Relaxed surfaces of Ti3N (R-3c)

Miller indices refer to the conventional cell with roughly a = 5.1 Å, c = 14.5 Å. A slab's termination, or an adsorbate's site, needn't be the most stable one. Unless it was free, the lattice is the bulk crystal's, which may come from another functional.

A (0001) slab (4 N and 12 Ti atoms), relaxed in RPBE with the first 8 atoms held:
16
Lattice="5.1809 0 0 -2.5905 4.4868 0 0 0 23.243" pbc="T T F"
Ti -0.831 1.561 6.144
Ti 1.654 2.986 6.144
Ti -0.823 4.426 6.144
N 0 2.991 7.358
Ti 0.797 1.496 8.541
Ti -1.694 3.049 8.541
Ti 0.897 4.429 8.541
N 0 0 9.761
Ti 1.686 0.065 11.003
Ti 4.281 1.428 11.003
Ti 1.804 2.994 11.003
N 2.59 1.496 12.191
Ti 0.878 1.544 13.423
Ti -1.693 2.954 13.423
Ti 0.815 4.476 13.423
N 0 2.991 14.323

A (0001) slab (4 N and 12 Ti atoms), relaxed in RPBE with the first 8 atoms held:
16
Lattice="5.1809 0 0 -2.5905 4.4868 0 0 0 23.243" pbc="T T F"
N 0 2.991 6.424
Ti 0.877 1.542 7.322
Ti -1.694 2.956 7.322
Ti 0.817 4.476 7.322
N 2.59 1.496 8.541
Ti 1.694 0.058 9.761
Ti 4.284 1.438 9.761
Ti 1.794 2.991 9.761
N 0 0 10.99
Ti 0.8 1.487 12.224
Ti -1.703 3.051 12.224
Ti 0.903 4.436 12.224
N 0 2.991 13.397
Ti -0.834 1.564 14.614
Ti 1.653 2.983 14.614
Ti -0.819 4.427 14.614

A (0001) slab with CO added as an adsorbate (1 C, 12 N, 1 O and 36 Ti atoms), relaxed in RPBE with the first 24 atoms held:
50
Lattice="0 8.9736 0 -7.7714 4.4868 0 0 0 23.243" pbc="T T F"
N -5.181 2.991 6.424
N 0 2.991 6.424
N -2.59 7.478 6.424
Ti -1.694 2.956 7.322
Ti -4.364 4.476 7.322
Ti -6.894 6.028 7.322
Ti -1.713 6.028 7.322
Ti -4.284 7.443 7.322
Ti -6.955 8.962 7.322
Ti -1.774 8.962 7.322
Ti -4.304 10.515 7.322
Ti -6.875 11.93 7.322
N -2.59 1.496 8.541
N -5.181 5.982 8.541
N 0 5.982 8.541
Ti -0.897 1.438 9.761
Ti -3.387 2.991 9.761
Ti -6.078 4.545 9.761
Ti -0.897 4.545 9.761
Ti -3.487 5.924 9.761
Ti -5.977 7.478 9.761
Ti -0.797 7.478 9.761
Ti -3.487 9.032 9.761
Ti -6.078 10.411 9.761
N -2.584 4.482 10.991
N -5.179 8.977 10.98
N -7.768 13.446 10.992
Ti -1.695 3.026 12.216
Ti -4.279 4.438 12.217
Ti -6.95 5.984 12.177
Ti -4.277 7.549 12.211
Ti -6.872 8.938 12.203
Ti -1.673 8.896 12.214
Ti -4.377 10.466 12.202
Ti -6.89 12.01 12.236
Ti -1.821 5.959 12.268
N -5.172 2.986 13.384
N -7.765 7.466 13.392
N -2.609 7.465 13.439
Ti -3.467 3.011 14.545
Ti -5.958 4.405 14.622
Ti -0.841 4.458 14.571
Ti -0.952 7.462 14.623
Ti -6.099 7.568 14.588
Ti -3.358 9.02 14.557
Ti -5.955 10.524 14.624
Ti -0.666 1.538 14.738
Ti -3.596 6.152 14.737
C -6.756 6.003 15.794
O -5.371 6.029 15.917

A (0001) slab with CO added as an adsorbate (1 C, 12 N, 1 O and 36 Ti atoms), relaxed in RPBE with the first 24 atoms held:
50
Lattice="0 8.9736 0 -7.7714 4.4868 0 0 0 23.243" pbc="T T F"
N -5.181 2.991 6.424
N 0 2.991 6.424
N -2.59 7.478 6.424
Ti -1.694 2.956 7.322
Ti -4.364 4.476 7.322
Ti -6.894 6.028 7.322
Ti -1.713 6.028 7.322
Ti -4.284 7.443 7.322
Ti -6.955 8.962 7.322
Ti -1.774 8.962 7.322
Ti -4.304 10.515 7.322
Ti -6.875 11.93 7.322
N -2.59 1.496 8.541
N -5.181 5.982 8.541
N 0 5.982 8.541
Ti -0.897 1.438 9.761
Ti -3.387 2.991 9.761
Ti -6.078 4.545 9.761
Ti -0.897 4.545 9.761
Ti -3.487 5.924 9.761
Ti -5.977 7.478 9.761
Ti -0.797 7.478 9.761
Ti -3.487 9.032 9.761
Ti -6.078 10.411 9.761
N -2.589 4.488 10.981
N -5.193 8.971 10.991
N -0.011 8.966 10.991
Ti -1.694 3.06 12.211
Ti -4.273 4.415 12.21
Ti -6.982 5.981 12.199
Ti -1.782 5.98 12.212
Ti -4.295 7.523 12.203
Ti -6.88 8.941 12.233
Ti -1.716 8.942 12.218
Ti -4.396 10.447 12.209
Ti -6.873 12.053 12.263
N -5.166 3.013 13.433
N -7.77 7.471 13.392
N -2.6 7.49 13.394
Ti -0.844 1.506 14.56
Ti -3.456 2.894 14.571
Ti -0.828 4.407 14.621
Ti -3.373 5.973 14.598
Ti -6.124 7.437 14.625
Ti -0.911 7.485 14.564
Ti -5.991 10.554 14.602
Ti -5.86 4.535 14.767
Ti -3.519 8.759 14.75
C -5.091 6.039 15.81
O -4.423 7.254 15.96
